Relaxed surfaces of HfSnN2 (R3m)

Miller indices refer to the conventional cell with roughly a = 3.3 Å, c = 17.2 Å. A slab's termination, or an adsorbate's site, needn't be the most stable one. Unless it was free, the lattice is the bulk crystal's, which may come from another functional.

A (0001) slab (2 Hf, 4 N and 2 Sn atoms), relaxed in r2SCAN+rVV10 with the first 4 atoms held:
8
Lattice="3.2746 0 0 -1.6373 2.8359 0 0 0 25.3301" pbc="T T F"
N 1.637 0.945 9.852
Sn 0 0 11.185
N 0 1.891 14.145
Hf 1.637 0.945 14.939
N 0 0 7.524
Hf 0 1.891 8.241
N 0 0 16.543
Sn 0 1.891 17.838
